Relaxed structures from a DFT study of the reaction O-HfCl3* + H2O → O-HfCl2(OH)* + HCl (co-reactant's ligand exchange; following O-H* + HfCl4 → O-HfCl3* + HCl; the grafted Hf is bonded to two O and one OH of the surface; one surface proton has also moved) on hydroxylated monoclinic HfO2(001), with 7.6 bridging OH per nm²

They can include metastable forms and reference structures, such as a clean host or a free molecule. Learned potentials proposed many of the starting structures, and made any amorphous part.

A slab (Cl3H17Hf33O73), relaxed in r2SCAN+rVV10 with the first 36 atoms held:
126
Lattice="10.179 0 0 0 10.3684 0 0 0 27.5" pbc="T T F"
H 3.292 1.962 6
H 8.381 1.962 6.001
H 3.289 7.146 6
H 8.379 7.145 6
O 3.831 1.323 6.473
O 8.92 1.323 6.473
O 3.829 6.508 6.472
O 8.919 6.507 6.472
H 0.565 0.193 6.641
H 5.654 0.192 6.641
H 0.564 5.377 6.64
H 5.653 5.374 6.643
O 4.339 3.886 6.775
O 9.429 3.885 6.775
O 4.34 9.069 6.774
O 9.429 9.069 6.774
O 1.188 0.791 7.1
O 6.277 0.791 7.099
O 1.187 5.975 7.099
O 6.276 5.973 7.1
Hf 2.993 4.966 7.691
Hf 8.083 4.966 7.691
Hf 2.994 10.15 7.691
Hf 8.083 10.15 7.691
Hf 5.069 2.405 7.925
Hf 10.159 2.406 7.924
Hf 5.069 7.59 7.924
Hf 10.158 7.59 7.924
O 1.733 3.438 8.218
O 6.823 3.437 8.218
O 1.733 8.621 8.218
O 6.823 8.621 8.218
O 3.591 1.225 9.029
O 8.681 1.225 9.029
O 3.591 6.409 9.028
O 8.681 6.409 9.028
O 4.033 3.885 9.31
O 9.126 3.886 9.306
O 4.031 9.07 9.319
O 9.125 9.071 9.316
O 0.814 1.645 9.84
O 5.904 1.641 9.832
O 0.815 6.833 9.83
O 5.905 6.83 9.831
Hf 2.462 2.776 10.206
Hf 7.552 2.771 10.193
Hf 2.456 7.964 10.206
Hf 7.553 7.956 10.203
Hf 4.699 5.403 10.647
Hf 9.797 5.4 10.649
Hf 4.698 0.22 10.658
Hf 9.797 0.213 10.66
O 1.308 4.265 10.941
O 6.386 4.262 10.93
O 6.386 9.443 10.943
O 1.306 9.451 10.958
O 3.125 1.332 11.616
O 8.226 1.331 11.594
O 3.128 6.517 11.596
O 8.223 6.51 11.595
O 3.627 3.842 11.878
O 8.71 3.844 11.858
O 3.616 9.033 11.902
O 8.708 9.027 11.89
O 0.368 0.899 12.544
O 5.454 0.903 12.519
O 0.372 6.084 12.516
O 5.445 6.085 12.52
Hf 7.134 4.944 12.805
Hf 2.082 4.971 12.827
Hf 7.139 10.129 12.819
Hf 2.07 10.141 12.855
Hf 9.367 2.403 13.239
Hf 4.271 2.388 13.277
Hf 4.269 7.569 13.274
Hf 9.376 7.554 13.269
O 0.869 3.51 13.601
O 5.967 3.463 13.595
O 0.876 8.682 13.61
O 5.946 8.693 13.617
O 2.72 1.289 14.227
O 7.821 1.261 14.162
O 7.768 6.445 14.158
O 2.72 6.474 14.18
O 8.261 3.936 14.412
O 3.184 3.973 14.449
O 3.208 9.145 14.514
O 8.263 9.096 14.472
O 5.038 1.686 15.217
O 10.072 1.776 15.224
O 5 6.915 15.216
O 10.064 6.9 15.202
Hf 6.782 2.722 15.464
Hf 1.639 2.816 15.478
Hf 6.698 7.951 15.518
Hf 1.612 7.995 15.564
Hf 8.997 0.137 15.737
Hf 8.797 5.406 15.779
Hf 3.828 0.177 15.887
Hf 3.736 5.438 15.872
O 5.611 4.342 16.165
O 0.444 4.415 16.297
O 0.445 9.523 16.267
O 5.611 9.524 16.368
H 1.082 5.122 16.602
H 1.443 0.445 16.692
O 2.123 1.173 16.719
O 7.505 1.176 16.738
O 2.186 6.404 16.687
O 7.542 6.578 16.732
O 2.954 3.694 16.878
O 7.967 3.785 16.943
H 6.118 4.758 16.878
O 2.951 8.982 17.023
O 8.056 9.087 17.141
H 8.472 8.312 17.541
H 8.389 3.256 17.625
H 3.058 3.435 17.796
H 2.612 9.146 17.908
O 4.4 6.037 17.977
Hf 6.591 10.285 18.079
H 3.621 6.572 18.199
H 5.169 6.574 18.251
Cl 4.566 1.241 18.366
Cl 5.975 8.327 19.392
Cl 7.961 0.873 19.793

A slab (Cl3H17Hf33O73), relaxed in r2SCAN+rVV10 with the first 36 atoms held:
126
Lattice="10.179 0 0 0 10.3684 0 0 0 27.5" pbc="T T F"
H 3.292 1.962 6
H 8.381 1.962 6.001
H 3.289 7.146 6
H 8.379 7.145 6
O 3.831 1.323 6.473
O 8.92 1.323 6.473
O 3.829 6.508 6.472
O 8.919 6.507 6.472
H 0.565 0.193 6.641
H 5.654 0.192 6.641
H 0.564 5.377 6.64
H 5.653 5.374 6.643
O 4.339 3.886 6.775
O 9.429 3.885 6.775
O 4.34 9.069 6.774
O 9.429 9.069 6.774
O 1.188 0.791 7.1
O 6.277 0.791 7.099
O 1.187 5.975 7.099
O 6.276 5.973 7.1
Hf 2.993 4.966 7.691
Hf 8.083 4.966 7.691
Hf 2.994 10.15 7.691
Hf 8.083 10.15 7.691
Hf 5.069 2.405 7.925
Hf 10.159 2.406 7.924
Hf 5.069 7.59 7.924
Hf 10.158 7.59 7.924
O 1.733 3.438 8.218
O 6.823 3.437 8.218
O 1.733 8.621 8.218
O 6.823 8.621 8.218
O 3.591 1.225 9.029
O 8.681 1.225 9.029
O 3.591 6.409 9.028
O 8.681 6.409 9.028
O 4.038 3.886 9.307
O 9.121 3.885 9.31
O 4.034 9.071 9.313
O 9.124 9.072 9.315
O 0.812 1.648 9.841
O 5.903 1.643 9.834
O 0.812 6.836 9.831
O 5.906 6.829 9.835
Hf 2.466 2.772 10.2
Hf 7.549 2.773 10.201
Hf 2.458 7.962 10.201
Hf 7.553 7.959 10.206
Hf 9.79 5.402 10.645
Hf 4.701 0.215 10.656
Hf 9.792 0.215 10.662
Hf 4.707 5.398 10.652
O 1.309 4.272 10.92
O 6.39 9.448 10.946
O 1.305 9.455 10.946
O 6.388 4.257 10.951
O 3.132 1.329 11.606
O 8.216 1.333 11.606
O 3.13 6.513 11.595
O 8.22 6.512 11.597
O 3.632 3.835 11.865
O 8.709 3.849 11.876
O 3.616 9.026 11.883
O 8.71 9.028 11.887
O 0.354 0.893 12.545
O 5.458 0.9 12.529
O 0.368 6.079 12.508
O 5.443 6.076 12.536
Hf 2.063 4.955 12.799
Hf 7.153 4.958 12.834
Hf 2.067 10.146 12.834
Hf 7.143 10.125 12.831
Hf 4.299 2.395 13.268
Hf 9.348 2.402 13.254
Hf 4.254 7.565 13.263
Hf 9.388 7.559 13.27
O 0.88 3.468 13.561
O 5.979 3.488 13.636
O 0.886 8.684 13.603
O 5.941 8.669 13.597
O 2.75 1.286 14.202
O 7.797 1.275 14.194
O 2.692 6.458 14.172
O 7.796 6.464 14.169
O 3.174 3.966 14.406
O 8.276 3.961 14.467
O 8.261 9.105 14.458
O 3.2 9.156 14.469
O 5.028 1.738 15.248
O 10.086 1.747 15.214
O 4.95 6.914 15.236
O 10.094 6.909 15.192
Hf 1.662 2.758 15.437
Hf 6.78 2.763 15.525
Hf 6.685 7.92 15.502
Hf 1.633 8.02 15.565
Hf 8.986 0.132 15.743
Hf 3.688 5.402 15.799
Hf 3.857 0.16 15.86
Hf 8.837 5.45 15.867
O 0.498 4.337 16.198
O 5.549 4.394 16.275
O 0.451 9.521 16.251
O 5.637 9.551 16.307
H 1.122 4.964 16.621
O 2.181 1.163 16.708
H 6.159 5.045 16.692
O 2.267 6.426 16.74
O 7.352 6.46 16.681
H 1.516 0.434 16.799
O 7.524 1.177 16.782
O 2.925 3.721 16.897
O 7.999 3.791 16.993
O 2.976 9.001 17.001
O 8.035 8.998 17.095
H 3.426 3.18 17.517
H 8.585 8.33 17.53
H 8.464 3.196 17.586
H 3.437 8.488 17.676
H 0.628 6.389 17.848
O 9.826 6.376 17.853
Hf 6.583 10.216 18.071
Cl 4.667 1.322 18.369
H 9.529 6.077 18.72
Cl 5.587 8.282 19.143
Cl 8.075 0.437 19.835

A slab (Cl3H17Hf33O73), relaxed in r2SCAN+rVV10 with the first 36 atoms held:
126
Lattice="10.179 0 0 0 10.3684 0 0 0 27.5" pbc="T T F"
H 3.292 1.962 6
H 8.381 1.962 6.001
H 3.289 7.146 6
H 8.379 7.145 6
O 3.831 1.323 6.473
O 8.92 1.324 6.473
O 3.829 6.508 6.472
O 8.919 6.507 6.472
H 0.565 0.193 6.641
H 5.654 0.192 6.641
H 0.564 5.377 6.64
H 5.653 5.374 6.643
O 4.339 3.886 6.775
O 9.429 3.885 6.775
O 4.34 9.07 6.774
O 9.429 9.07 6.774
O 1.188 0.791 7.1
O 6.277 0.791 7.099
O 1.187 5.975 7.099
O 6.276 5.973 7.1
Hf 2.993 4.966 7.691
Hf 8.083 4.966 7.691
Hf 2.994 10.15 7.691
Hf 8.083 10.15 7.691
Hf 5.069 2.406 7.925
Hf 10.158 2.406 7.924
Hf 5.069 7.59 7.924
Hf 10.158 7.59 7.924
O 1.733 3.438 8.218
O 6.823 3.437 8.218
O 1.733 8.621 8.218
O 6.823 8.621 8.218
O 3.591 1.225 9.029
O 8.681 1.225 9.029
O 3.592 6.409 9.028
O 8.681 6.409 9.028
O 4.033 3.885 9.31
O 9.127 3.886 9.306
O 4.032 9.07 9.318
O 9.125 9.071 9.316
O 0.814 1.645 9.84
O 5.904 1.641 9.831
O 0.815 6.833 9.83
O 5.906 6.829 9.831
Hf 2.462 2.775 10.206
Hf 7.553 2.771 10.193
Hf 2.456 7.964 10.206
Hf 7.553 7.955 10.203
Hf 4.699 5.402 10.647
Hf 9.797 5.399 10.649
Hf 4.699 0.22 10.658
Hf 9.797 0.212 10.66
O 1.308 4.265 10.941
O 6.386 4.261 10.93
O 6.387 9.443 10.943
O 1.307 9.452 10.958
O 3.125 1.332 11.616
O 8.227 1.331 11.594
O 3.128 6.517 11.596
O 8.224 6.51 11.595
O 3.628 3.842 11.879
O 8.71 3.844 11.857
O 3.617 9.033 11.902
O 8.709 9.027 11.89
O 0.369 0.898 12.544
O 5.455 0.904 12.518
O 0.372 6.084 12.516
O 5.446 6.086 12.519
Hf 7.133 4.944 12.805
Hf 2.082 4.97 12.827
Hf 7.139 10.129 12.819
Hf 2.07 10.141 12.856
Hf 9.366 2.403 13.238
Hf 4.271 2.386 13.277
Hf 4.269 7.569 13.274
Hf 9.377 7.554 13.269
O 0.87 3.509 13.601
O 5.966 3.464 13.596
O 0.878 8.681 13.609
O 5.946 8.694 13.617
O 2.72 1.288 14.227
O 7.821 1.261 14.161
O 7.769 6.445 14.157
O 2.72 6.472 14.179
O 8.261 3.935 14.412
O 3.186 3.97 14.451
O 3.209 9.144 14.516
O 8.263 9.095 14.472
O 5.039 1.684 15.217
O 10.071 1.776 15.224
O 5.001 6.914 15.214
O 10.065 6.9 15.203
Hf 6.782 2.722 15.466
Hf 1.639 2.815 15.477
Hf 6.697 7.953 15.518
Hf 1.612 7.995 15.564
Hf 8.997 0.137 15.737
Hf 8.795 5.407 15.779
Hf 3.83 0.176 15.89
Hf 3.736 5.439 15.872
O 5.612 4.342 16.167
O 0.442 4.413 16.297
O 0.446 9.523 16.265
O 5.611 9.523 16.371
H 1.08 5.122 16.598
H 1.441 0.444 16.689
O 2.121 1.172 16.719
O 7.507 1.177 16.738
O 2.188 6.405 16.686
O 7.54 6.58 16.733
O 2.952 3.695 16.878
O 7.967 3.789 16.947
H 6.119 4.752 16.882
O 2.951 8.981 17.027
O 8.057 9.089 17.142
H 8.471 8.312 17.541
H 8.408 3.258 17.615
H 2.977 3.49 17.815
H 2.603 9.153 17.907
O 4.404 6.058 17.968
Hf 6.594 10.288 18.083
H 3.651 6.635 18.173
H 5.195 6.561 18.244
Cl 4.567 1.24 18.363
Cl 5.992 8.333 19.402
Cl 7.963 0.887 19.792

A slab (Cl2H16Hf33O73), relaxed in r2SCAN+rVV10 with the first 36 atoms held:
124
Lattice="10.179 0 0 0 10.3684 0 0 0 27.5" pbc="T T F"
H 3.292 1.962 6
H 8.381 1.962 6.001
H 3.289 7.146 6
H 8.379 7.145 6
O 3.831 1.323 6.473
O 8.92 1.323 6.473
O 3.829 6.508 6.472
O 8.919 6.507 6.472
H 0.565 0.193 6.641
H 5.654 0.192 6.641
H 0.564 5.377 6.64
H 5.653 5.374 6.643
O 4.339 3.886 6.775
O 9.429 3.885 6.775
O 4.34 9.069 6.774
O 9.429 9.069 6.774
O 1.188 0.791 7.1
O 6.277 0.791 7.099
O 1.187 5.975 7.099
O 6.276 5.973 7.1
Hf 2.993 4.966 7.691
Hf 8.083 4.966 7.691
Hf 2.994 10.15 7.691
Hf 8.083 10.15 7.691
Hf 5.069 2.405 7.925
Hf 10.159 2.406 7.924
Hf 5.069 7.59 7.924
Hf 10.158 7.59 7.924
O 1.733 3.438 8.218
O 6.823 3.437 8.218
O 1.733 8.621 8.218
O 6.823 8.621 8.218
O 3.591 1.225 9.029
O 8.681 1.225 9.029
O 3.591 6.409 9.028
O 8.681 6.409 9.028
O 4.034 3.884 9.306
O 9.124 3.885 9.306
O 4.034 9.073 9.315
O 9.125 9.072 9.319
O 0.814 1.643 9.841
O 5.902 1.645 9.837
O 0.815 6.831 9.828
O 5.905 6.832 9.832
Hf 2.465 2.771 10.202
Hf 7.553 2.769 10.197
Hf 2.457 7.965 10.202
Hf 7.551 7.959 10.206
Hf 4.7 5.4 10.646
Hf 9.79 5.402 10.644
Hf 4.702 0.217 10.659
Hf 9.796 0.214 10.666
O 1.299 4.258 10.934
O 6.386 4.257 10.934
O 6.397 9.457 10.942
O 1.306 9.453 10.957
O 3.129 1.329 11.618
O 8.22 1.329 11.607
O 3.127 6.516 11.589
O 8.221 6.512 11.591
O 3.624 3.838 11.866
O 8.707 3.841 11.864
O 3.624 9.029 11.884
O 8.714 9.03 11.898
O 5.454 0.896 12.538
O 0.368 6.085 12.506
O 5.442 6.078 12.517
O 0.365 0.901 12.553
Hf 2.064 4.96 12.804
Hf 7.139 4.954 12.805
Hf 7.143 10.124 12.834
Hf 2.074 10.14 12.853
Hf 4.276 2.39 13.277
Hf 9.353 2.396 13.255
Hf 4.266 7.573 13.26
Hf 9.397 7.566 13.273
O 0.841 3.518 13.615
O 5.948 3.506 13.628
O 5.98 8.638 13.574
O 0.891 8.677 13.602
O 2.716 1.293 14.235
O 7.8 1.267 14.194
O 7.802 6.446 14.157
O 2.722 6.455 14.156
O 8.253 3.943 14.423
O 3.154 3.957 14.409
O 3.208 9.141 14.472
O 8.277 9.099 14.49
O 5.015 1.757 15.231
O 10.057 1.781 15.247
O 5.022 6.873 15.222
O 10.122 6.893 15.203
Hf 1.629 2.804 15.485
Hf 6.776 2.753 15.494
Hf 6.711 7.93 15.502
Hf 1.652 8.016 15.575
Hf 8.973 0.141 15.78
Hf 3.722 5.4 15.785
Hf 8.854 5.414 15.77
Hf 3.836 0.197 15.886
O 0.449 9.538 16.23
O 5.624 9.54 16.193
O 0.511 4.435 16.314
O 5.563 4.361 16.325
H 1.137 5.096 16.699
O 2.361 6.446 16.705
O 7.609 6.586 16.722
H 1.475 0.463 16.783
O 2.136 1.203 16.756
O 7.455 1.204 16.778
O 2.958 3.722 16.914
O 8.025 3.797 16.912
H 6.167 4.914 16.851
O 2.939 9.024 17.019
O 8.01 9.128 17.198
H 3.556 3.149 17.403
H 8.378 8.315 17.574
H 3.428 8.468 17.638
O 4.61 0.916 17.849
H 8.256 3.391 17.751
Hf 6.41 10.298 18.012
H 3.944 0.935 18.545
Cl 5.559 8.262 19.044
Cl 7.273 0.967 19.978

A slab (Cl2H16Hf33O73), relaxed in r2SCAN+rVV10 with the first 36 atoms held:
124
Lattice="10.179 0 0 0 10.3684 0 0 0 27.5" pbc="T T F"
H 3.292 1.962 6
H 8.381 1.962 6.001
H 3.289 7.146 6
H 8.379 7.145 6
O 3.831 1.323 6.473
O 8.92 1.324 6.473
O 3.829 6.508 6.472
O 8.919 6.507 6.472
H 0.565 0.193 6.641
H 5.654 0.192 6.641
H 0.564 5.377 6.64
H 5.653 5.374 6.643
O 4.339 3.886 6.775
O 9.429 3.885 6.775
O 4.34 9.07 6.774
O 9.429 9.07 6.774
O 1.188 0.791 7.1
O 6.277 0.791 7.099
O 1.187 5.975 7.099
O 6.276 5.973 7.1
Hf 2.993 4.966 7.691
Hf 8.083 4.966 7.691
Hf 2.994 10.15 7.691
Hf 8.083 10.15 7.691
Hf 5.069 2.406 7.925
Hf 10.158 2.406 7.924
Hf 5.069 7.59 7.924
Hf 10.158 7.59 7.924
O 1.733 3.438 8.218
O 6.823 3.437 8.218
O 1.733 8.621 8.218
O 6.823 8.621 8.218
O 3.591 1.225 9.029
O 8.681 1.225 9.029
O 3.592 6.409 9.028
O 8.681 6.409 9.028
O 4.034 3.884 9.308
O 9.125 3.885 9.306
O 4.033 9.072 9.315
O 9.126 9.072 9.319
O 0.815 1.643 9.841
O 5.902 1.646 9.835
O 0.815 6.831 9.827
O 5.905 6.833 9.833
Hf 2.466 2.771 10.203
Hf 7.553 2.77 10.196
Hf 2.455 7.965 10.202
Hf 7.552 7.958 10.206
Hf 4.699 5.402 10.647
Hf 9.79 5.401 10.644
Hf 4.702 0.216 10.657
Hf 9.798 0.213 10.666
O 1.3 4.258 10.934
O 6.387 4.26 10.932
O 6.398 9.456 10.938
O 1.306 9.452 10.959
O 3.128 1.328 11.621
O 8.223 1.33 11.604
O 3.125 6.518 11.589
O 8.222 6.512 11.593
O 3.623 3.838 11.87
O 8.708 3.842 11.863
O 3.623 9.033 11.885
O 8.715 9.027 11.898
O 5.459 0.896 12.527
O 0.371 6.084 12.505
O 5.44 6.08 12.52
O 0.364 0.9 12.556
Hf 2.066 4.958 12.803
Hf 7.137 4.953 12.806
Hf 7.146 10.126 12.829
Hf 2.073 10.139 12.858
Hf 4.279 2.381 13.276
Hf 9.352 2.398 13.252
Hf 4.267 7.582 13.26
Hf 9.395 7.56 13.274
O 0.846 3.52 13.614
O 5.952 3.495 13.614
O 5.978 8.648 13.576
O 0.891 8.67 13.604
O 2.708 1.294 14.244
O 7.805 1.265 14.186
O 7.795 6.446 14.158
O 2.724 6.451 14.155
O 3.168 3.943 14.427
O 8.251 3.941 14.423
O 3.204 9.146 14.476
O 8.276 9.097 14.49
O 5.026 1.735 15.206
O 10.055 1.788 15.245
O 5.011 6.901 15.221
O 10.123 6.879 15.204
Hf 6.772 2.748 15.49
Hf 1.627 2.802 15.478
Hf 6.706 7.945 15.505
Hf 1.651 8.013 15.575
Hf 8.977 0.141 15.773
Hf 3.731 5.408 15.767
Hf 8.835 5.414 15.776
Hf 3.828 0.208 15.907
O 0.453 9.533 16.223
O 5.618 9.538 16.223
O 0.482 4.43 16.332
O 5.585 4.391 16.267
H 1.122 5.13 16.618
O 2.357 6.428 16.708
O 7.6 6.602 16.725
H 1.468 0.464 16.795
O 2.119 1.212 16.774
O 7.474 1.205 16.769
H 6.175 4.921 16.829
O 2.969 3.716 16.883
O 8.004 3.803 16.925
O 2.935 9.008 17.01
O 8.027 9.143 17.206
H 8.378 8.317 17.569
H 8.268 3.362 17.735
H 3.397 8.487 17.676
O 4.627 0.876 17.833
H 2.708 3.769 17.806
Hf 6.425 10.308 18.025
H 4.053 1.332 18.45
Cl 5.661 8.28 19.124
Cl 7.218 1.115 19.949

A slab (Cl2H16Hf33O73), relaxed in r2SCAN+rVV10 with the first 36 atoms held:
124
Lattice="10.179 0 0 0 10.3684 0 0 0 27.5" pbc="T T F"
H 3.292 1.962 6
H 8.381 1.962 6.001
H 3.289 7.146 6
H 8.379 7.145 6
O 3.831 1.323 6.473
O 8.92 1.323 6.473
O 3.829 6.508 6.472
O 8.919 6.507 6.472
H 0.565 0.193 6.641
H 5.654 0.192 6.641
H 0.564 5.377 6.64
H 5.653 5.374 6.643
O 4.339 3.886 6.775
O 9.429 3.885 6.775
O 4.34 9.069 6.774
O 9.429 9.069 6.774
O 1.188 0.791 7.1
O 6.277 0.791 7.099
O 1.187 5.975 7.099
O 6.276 5.973 7.1
Hf 2.993 4.966 7.691
Hf 8.083 4.966 7.691
Hf 2.994 10.15 7.691
Hf 8.083 10.15 7.691
Hf 5.069 2.405 7.925
Hf 10.159 2.406 7.924
Hf 5.069 7.59 7.924
Hf 10.158 7.59 7.924
O 1.733 3.438 8.218
O 6.823 3.437 8.218
O 1.733 8.621 8.218
O 6.823 8.621 8.218
O 3.591 1.225 9.029
O 8.681 1.225 9.029
O 3.591 6.409 9.028
O 8.681 6.409 9.028
O 4.035 3.885 9.306
O 9.123 3.885 9.307
O 4.034 9.072 9.316
O 9.124 9.072 9.319
O 0.813 1.644 9.841
O 5.905 1.64 9.833
O 0.815 6.832 9.829
O 5.907 6.828 9.831
Hf 2.464 2.771 10.202
Hf 7.553 2.77 10.197
Hf 2.456 7.964 10.204
Hf 7.551 7.957 10.206
Hf 4.7 5.4 10.647
Hf 9.789 5.403 10.646
Hf 4.702 0.217 10.66
Hf 9.795 0.214 10.666
O 1.3 4.261 10.933
O 6.382 4.252 10.942
O 6.391 9.446 10.951
O 1.306 9.453 10.957
O 3.131 1.329 11.611
O 8.22 1.331 11.606
O 3.129 6.515 11.589
O 8.22 6.513 11.592
O 3.626 3.838 11.866
O 8.707 3.845 11.864
O 3.621 9.029 11.89
O 8.715 9.03 11.898
O 5.458 0.903 12.533
O 0.369 6.089 12.507
O 5.445 6.085 12.519
O 0.363 0.902 12.551
Hf 2.066 4.964 12.803
Hf 7.137 4.951 12.812
Hf 7.143 10.124 12.835
Hf 2.071 10.144 12.851
Hf 4.282 2.391 13.275
Hf 9.35 2.4 13.252
Hf 4.269 7.572 13.264
Hf 9.395 7.567 13.278
O 0.844 3.519 13.607
O 5.949 3.504 13.642
O 0.892 8.681 13.613
O 5.962 8.666 13.606
O 2.726 1.297 14.216
O 7.8 1.267 14.194
O 7.799 6.446 14.154
O 2.722 6.462 14.158
O 8.251 3.933 14.425
O 3.159 3.963 14.407
O 8.271 9.097 14.479
O 3.21 9.154 14.481
O 5.02 1.741 15.244
O 10.066 1.78 15.235
O 5.009 6.893 15.23
O 10.116 6.894 15.216
Hf 6.775 2.741 15.516
Hf 1.641 2.8 15.471
Hf 6.698 7.951 15.529
Hf 1.653 8.01 15.587
Hf 8.992 0.139 15.758
Hf 3.727 5.401 15.788
Hf 8.835 5.412 15.768
Hf 3.845 0.17 15.878
O 0.458 9.53 16.247
O 0.48 4.408 16.32
O 5.581 4.378 16.304
O 5.621 9.559 16.282
O 2.15 1.191 16.716
H 1.11 5.054 16.716
O 2.364 6.448 16.709
O 7.572 6.56 16.712
H 1.491 0.452 16.78
O 7.531 1.196 16.801
O 2.943 3.728 16.891
H 6.167 4.919 16.861
O 8 3.809 16.953
O 2.958 9.03 17.03
O 8.041 9.066 17.138
H 8.477 8.3 17.533
H 3.401 3.199 17.552
H 8.49 3.252 17.562
H 3.452 8.49 17.66
Hf 6.576 10.252 18.112
Cl 4.614 1.327 18.355
Cl 5.566 8.214 19.032
O 7.597 0.339 19.662
H 7.98 0.299 20.534
